Relaxed surfaces of V3Sb (Pm-3n)

Miller indices refer to the conventional cell with roughly a = 4.9 Å. A slab's termination, or an adsorbate's site, needn't be the most stable one. Unless it was free, the lattice is the bulk crystal's, which may come from another functional.

A (211) slab (10 Sb and 30 V atoms), relaxed in RPBE:
40
Lattice="7.0238 0 0 0 8.6024 0 0 0 23.6842" pbc="T T F"
Sb 6.907 2.723 7.571
V 2.557 3.521 7.568
Sb 0.117 7.025 7.571
V 4.467 7.822 7.568
V 1.929 0.602 7.868
V 5.094 4.903 7.868
V 4.233 2.185 8.375
V 2.791 6.486 8.375
V 6.145 0.615 9.269
V 0.879 4.916 9.269
V 1.74 2.115 9.712
V 5.284 6.416 9.712
Sb 3.502 4.294 9.949
Sb 3.522 8.595 9.949
V 6.173 3.577 10.245
V 0.851 7.878 10.245
V 4.423 2.125 11.322
V 2.601 6.426 11.322
Sb 0 1.434 11.842
V 1.669 3.584 11.842
Sb 0 5.735 11.842
V 5.355 7.886 11.842
V 2.601 0.743 12.362
V 4.423 5.044 12.362
V 6.173 3.592 13.439
V 0.851 7.893 13.439
Sb 3.502 2.875 13.735
Sb 3.522 7.176 13.735
V 5.284 0.753 13.973
V 1.74 5.054 13.973
V 0.879 2.252 14.415
V 6.145 6.554 14.415
V 2.791 0.683 15.309
V 4.233 4.984 15.309
V 5.094 2.265 15.816
V 1.929 6.567 15.816
Sb 0.117 0.144 16.113
V 2.557 3.648 16.116
Sb 6.907 4.445 16.113
V 4.467 7.949 16.116

A (211) slab with H added as an adsorbate (1 H, 10 Sb and 30 V atoms), relaxed in RPBE with the first 22 atoms held:
41
Lattice="7.0238 0 0 0 8.6024 0 0 0 23.6842" pbc="T T F"
Sb 6.907 2.723 6.321
V 2.557 3.521 6.318
Sb 0.117 7.025 6.321
V 4.467 7.822 6.318
V 1.929 0.602 6.618
V 5.094 4.903 6.618
V 4.233 2.185 7.125
V 2.791 6.486 7.125
V 6.145 0.615 8.019
V 0.879 4.916 8.019
V 1.74 2.115 8.462
V 5.284 6.416 8.462
Sb 3.502 4.294 8.699
Sb 3.522 8.595 8.699
V 6.173 3.577 8.995
V 0.851 7.878 8.995
V 4.423 2.125 10.072
V 2.601 6.426 10.072
Sb 0 1.434 10.592
V 1.669 3.584 10.592
Sb 0 5.735 10.592
V 5.355 7.886 10.592
V 2.6 0.749 11.116
V 4.421 5.045 11.116
V 6.164 3.593 12.186
V 0.845 7.886 12.162
Sb 3.507 2.891 12.483
Sb 3.518 7.181 12.477
V 5.279 0.753 12.719
V 1.733 5.06 12.718
V 6.127 6.523 13.141
V 0.901 2.245 13.169
V 2.81 0.696 14.054
V 4.203 4.994 14.109
V 5.073 2.263 14.578
V 2.004 6.554 14.608
Sb 0.119 0.096 14.82
V 2.526 3.552 14.868
Sb 6.908 4.437 14.851
V 4.457 7.909 14.883
H 3.615 6.231 15.484

A (211) slab with OH added as an adsorbate (1 H, 1 O, 10 Sb and 30 V atoms), relaxed in RPBE with the first 22 atoms held:
42
Lattice="7.0238 0 0 0 8.6024 0 0 0 23.6842" pbc="T T F"
Sb 6.907 2.723 6.321
V 2.557 3.521 6.318
Sb 0.117 7.025 6.321
V 4.467 7.822 6.318
V 1.929 0.602 6.618
V 5.094 4.903 6.618
V 4.233 2.185 7.125
V 2.791 6.486 7.125
V 6.145 0.615 8.019
V 0.879 4.916 8.019
V 1.74 2.115 8.462
V 5.284 6.416 8.462
Sb 3.502 4.294 8.699
Sb 3.522 8.595 8.699
V 6.173 3.577 8.995
V 0.851 7.878 8.995
V 4.423 2.125 10.072
V 2.601 6.426 10.072
Sb 0 1.434 10.592
V 1.669 3.584 10.592
Sb 0 5.735 10.592
V 5.355 7.886 10.592
V 2.606 0.734 11.115
V 4.422 5.043 11.121
V 6.159 3.603 12.17
V 0.857 7.881 12.182
Sb 3.519 2.882 12.473
Sb 3.525 7.166 12.493
V 5.279 0.749 12.689
V 1.731 5.037 12.75
V 0.906 2.214 13.158
V 6.129 6.533 13.164
V 2.788 0.694 14.02
V 4.18 4.96 14.144
V 4.989 2.183 14.612
V 1.877 6.629 14.568
Sb 0.075 0.133 14.834
V 2.414 3.418 14.816
Sb 6.85 4.401 14.853
V 4.477 7.829 14.924
O 3.584 6.226 15.806
H 3.635 5.94 16.732

A (211) slab with OH added as an adsorbate (1 H, 1 O, 10 Sb and 30 V atoms), relaxed in RPBE with the first 22 atoms held:
42
Lattice="7.0238 0 0 0 8.6024 0 0 0 23.6842" pbc="T T F"
Sb 6.907 2.723 6.321
V 2.557 3.521 6.318
Sb 0.117 7.025 6.321
V 4.467 7.822 6.318
V 1.929 0.602 6.618
V 5.094 4.903 6.618
V 4.233 2.185 7.125
V 2.791 6.486 7.125
V 6.145 0.615 8.019
V 0.879 4.916 8.019
V 1.74 2.115 8.462
V 5.284 6.416 8.462
Sb 3.502 4.294 8.699
Sb 3.522 8.595 8.699
V 6.173 3.577 8.995
V 0.851 7.878 8.995
V 4.423 2.125 10.072
V 2.601 6.426 10.072
Sb 0 1.434 10.592
V 1.669 3.584 10.592
Sb 0 5.735 10.592
V 5.355 7.886 10.592
V 2.608 0.757 11.123
V 4.425 5.028 11.117
V 6.186 3.585 12.178
V 0.855 7.894 12.166
Sb 3.505 2.882 12.529
Sb 3.526 7.184 12.453
V 5.283 0.736 12.717
V 1.749 5.072 12.678
V 0.891 2.198 13.136
V 6.151 6.507 13.168
V 2.778 0.639 14.023
V 4.248 5.047 13.995
V 2.034 6.504 14.601
V 5.025 2.304 14.697
Sb 0.137 0.089 14.839
Sb 7.017 4.358 14.813
V 4.505 7.829 14.836
V 2.708 3.501 15.071
O 3.897 2.734 16.411
H 4.327 3.415 16.964
